Relaxed point defects in Mg7SiN6 (Ibam)

Each is one defect in a periodic cell, named by the atoms that it adds and removes. Nearby atoms may have rearranged, and its site needn't be the most stable one. Unless it was free, the lattice is the bulk crystal's, which may come from another functional.

One N vacancy (Mg42N35Si6, net moment 1 μB), relaxed in r2SCAN:
83
Lattice="0 10.1981 0 8.1726 5.0991 -5.6991 -16.3453 -10.1981 0" pbc="T T T"
Mg -6.635 0.431 -5.673
N -4.761 1.571 -5.682
Mg 6.998 4.663 -5.676
Mg -6.974 5.507 -5.688
N 2.044 6.704 -5.696
N 7.491 6.691 -5.688
Mg 6.67 9.738 -5.668
N 6.156 11.755 -5.655
N -7.469 3.479 -5.64
N 4.796 8.614 -5.643
Mg -7.545 -2.348 -4.361
Mg 2.148 2.363 -4.412
Mg -0.573 2.795 -4.387
Mg -2.125 7.838 -4.376
Mg -4.858 -2.73 -4.31
Mg -3.294 2.324 -4.322
Mg -6.026 2.749 -4.281
Mg 6.05 7.393 -4.289
Mg 0.585 7.451 -4.337
Mg 3.314 7.878 -4.305
Mg 4.859 12.97 -4.323
Mg -8.798 2.281 -4.206
N -9.857 -6.149 -3.756
N -3.67 -1.041 -3.821
N -6.482 6.144 -3.754
N -1.028 6.144 -3.806
N 1.654 9.159 -3.78
N 3.739 11.286 -3.774
N -1.599 1.097 -3.73
N -4.376 4.004 -3.742
N 1.064 4.008 -3.721
N 4.372 6.166 -3.749
N -7.062 0.994 -3.627
N -9.131 -1.176 -3.545
Si -10.92 -5.101 -2.865
Mg -10.928 0.014 -2.901
Mg -5.339 -0.031 -2.927
Si -2.66 0.008 -2.864
Si -5.422 5.082 -2.865
Mg -2.699 5.092 -2.899
Si 0.004 5.105 -2.854
Si 2.707 10.205 -2.869
Mg -8.174 -5.092 -2.85
Mg 2.711 5.097 -2.848
Mg 0.018 10.195 -2.831
Si -8.177 0.027 -2.667
N -9.341 1.229 -2.145
N -11.976 -6.187 -1.995
N -9.88 -4.033 -1.962
N -12.58 -1.086 -1.996
N -3.739 1.08 -1.981
N -6.482 4.021 -1.967
N -4.349 6.147 -1.977
N 1.048 6.187 -1.958
N 1.67 1.045 -1.932
N -1.052 4.048 -1.946
N -1.643 9.121 -1.939
Mg -5.976 -2.785 -1.459
Mg -13.051 -7.88 -1.372
Mg -11.504 -2.772 -1.365
Mg -8.83 -2.301 -1.439
Mg -2.123 2.34 -1.352
Mg -7.587 2.352 -1.37
Mg -10.345 2.813 -1.378
Mg -4.848 2.765 -1.354
Mg 0.591 2.764 -1.403
Mg -3.285 7.862 -1.383
Mg -14.199 -2.341 -1.331
Mg -0.56 7.431 -1.291
N -7.474 -3.444 -0.12
N -4.782 -1.569 -0.067
Mg -9.68 0.423 -0.097
N -14.311 -6.673 -0.033
Mg -12.431 -5.536 -0.045
Mg -9.372 -4.653 -0.012
N -10.24 -1.591 -0.017
Mg -12.077 -0.433 -0.007
Mg -6.712 -0.386 -0.007
Mg -4.288 0.438 -0.017
N -11.596 1.582 -0.01
N -8.861 3.531 -0.029
Mg -6.989 4.696 -0.031
Mg -3.879 5.523 -0.016
